Relaxed structures from a DFT study of SiMe3(NMe2) adsorbed on fluorinated anatase TiO2(101), with 5.2 terminal F and 5.2 bridging F per nm²

They can include metastable forms and reference structures, such as a clean host or a free molecule. Learned potentials proposed many of the starting structures, and made any amorphous part.

A slab (C5F24H15NO84SiTi48), relaxed in r2SCAN+rVV10 with the first 42 atoms held:
178
Lattice="11.3252 0 0 0 10.2475 0 0 0 36" pbc="T T F"
F 3.767 3.546 5.002
F 7.538 3.544 5.002
F 11.314 3.545 5
F 1.879 8.669 5.002
F 5.65 8.667 5.001
F 9.429 8.669 5.001
F 3.764 1.224 6.089
F 7.542 1.224 6.09
F 11.317 1.224 6.089
F 1.877 6.347 6.089
F 5.652 6.347 6.089
F 9.429 6.348 6.089
Ti 3.766 3.128 6.697
Ti 7.542 3.128 6.697
Ti 11.317 3.127 6.695
Ti 1.878 8.25 6.697
Ti 5.652 8.25 6.696
Ti 9.428 8.251 6.696
O 1.878 3.411 6.979
O 5.653 3.412 6.982
O 9.428 3.411 6.98
O 3.765 8.535 6.982
O 7.541 8.535 6.98
O 11.316 8.536 6.98
O 3.765 4.921 7.495
O 7.541 4.921 7.494
O 11.316 4.92 7.494
O 1.878 10.044 7.495
O 5.653 10.044 7.493
O 9.428 10.045 7.494
Ti 3.766 0.142 7.724
Ti 7.541 0.141 7.724
Ti 11.317 0.142 7.724
Ti 1.879 5.265 7.725
Ti 5.654 5.265 7.725
Ti 9.43 5.266 7.725
O 3.767 1.957 8.402
O 7.542 1.957 8.403
O 11.316 1.958 8.403
O 1.879 7.081 8.402
O 5.655 7.081 8.403
O 9.43 7.081 8.403
O 1.878 4.924 9.571
O 5.653 4.924 9.57
O 9.429 4.924 9.571
O 3.766 10.048 9.571
O 7.541 10.047 9.571
O 11.316 10.048 9.571
Ti 3.766 1.677 10.265
Ti 7.542 1.677 10.265
Ti 11.316 1.677 10.265
Ti 1.878 6.802 10.265
Ti 5.654 6.803 10.265
Ti 9.43 6.801 10.266
O 1.878 2.023 10.464
O 5.654 2.023 10.464
O 9.429 2.022 10.465
O 3.766 7.147 10.464
O 7.542 7.147 10.464
O 11.317 7.147 10.465
O 3.766 3.507 11.036
O 7.542 3.507 11.036
O 11.316 3.506 11.037
O 1.879 8.63 11.037
O 5.654 8.631 11.037
O 9.429 8.63 11.038
Ti 1.878 3.857 11.215
Ti 5.654 3.857 11.211
Ti 9.429 3.857 11.216
Ti 3.766 8.981 11.215
Ti 7.542 8.981 11.216
Ti 11.316 8.982 11.218
O 3.765 0.59 11.91
O 7.542 0.59 11.91
O 11.316 0.59 11.911
O 1.878 5.713 11.909
O 5.655 5.714 11.908
O 9.431 5.713 11.91
O 1.878 3.555 13.104
O 5.652 3.556 13.1
O 9.429 3.556 13.105
O 3.767 8.679 13.103
O 7.541 8.678 13.104
O 11.317 8.679 13.106
Ti 3.764 0.288 13.774
Ti 7.543 0.288 13.774
Ti 11.316 0.286 13.776
Ti 1.878 5.413 13.773
Ti 5.655 5.417 13.771
Ti 9.43 5.411 13.774
O 1.878 0.642 13.975
O 5.653 0.641 13.973
O 9.429 0.641 13.976
O 3.767 5.766 13.971
O 7.543 5.767 13.971
O 11.317 5.765 13.976
O 3.765 2.12 14.557
O 7.542 2.121 14.554
O 11.316 2.121 14.556
O 1.878 7.244 14.556
O 5.655 7.245 14.558
O 9.43 7.245 14.557
Ti 1.877 2.466 14.736
Ti 5.654 2.467 14.724
Ti 9.429 2.465 14.74
Ti 3.765 7.588 14.737
Ti 7.544 7.589 14.738
Ti 11.317 7.588 14.743
O 1.881 4.351 15.437
O 5.657 4.353 15.43
O 9.429 4.351 15.439
O 3.76 9.472 15.435
O 7.546 9.473 15.436
O 11.317 9.474 15.442
O 1.869 2.197 16.627
O 5.656 2.199 16.614
O 9.431 2.195 16.627
O 3.762 7.316 16.623
O 7.548 7.318 16.625
O 11.317 7.316 16.628
Ti 1.878 4.039 17.26
Ti 5.657 4.049 17.251
Ti 9.432 4.035 17.262
Ti 11.315 9.147 17.264
Ti 3.76 9.152 17.258
Ti 7.547 9.155 17.259
O 3.768 4.377 17.511
O 7.545 4.376 17.519
O 11.318 4.376 17.517
O 1.876 9.492 17.522
O 5.653 9.495 17.5
O 9.431 9.495 17.52
O 3.763 0.761 18.015
O 7.542 0.759 18.034
O 5.655 5.887 18.03
O 11.316 0.754 18.06
O 1.881 5.883 18.052
O 9.43 5.882 18.057
Ti 1.876 1.047 18.298
Ti 5.651 1.046 18.255
Ti 9.431 1.045 18.313
Ti 3.767 6.168 18.311
Ti 7.545 6.172 18.312
Ti 11.317 6.165 18.329
F 9.439 2.948 18.923
F 1.895 2.954 18.923
F 5.657 2.955 18.906
F 3.773 8.068 18.926
F 7.535 8.077 18.925
F 11.315 8.064 18.931
F 9.398 0.641 20.031
F 1.925 0.66 20.025
F 5.628 0.656 19.989
F 3.788 5.734 20.025
F 11.323 5.739 20.035
F 7.509 5.766 20.028
H 7.416 2.798 20.691
H 3.866 2.792 20.849
H 5.147 3.846 21.477
C 7.652 2.978 21.74
H 6.992 9.922 21.724
H 3.696 0.465 21.775
C 4.388 3.119 21.756
H 8.72 2.782 21.868
H 7.484 4.036 21.942
N 4.964 1.989 22.437
H 3.637 3.61 22.389
C 7.209 0.078 22.713
C 4.031 0.928 22.713
H 8.291 0.024 22.86
Si 6.69 1.858 22.859
H 3.138 1.323 23.212
H 4.484 0.161 23.337
H 6.745 9.682 23.463
C 6.833 2.413 24.642
H 6.516 3.451 24.762
H 7.874 2.339 24.968
H 6.229 1.792 25.306
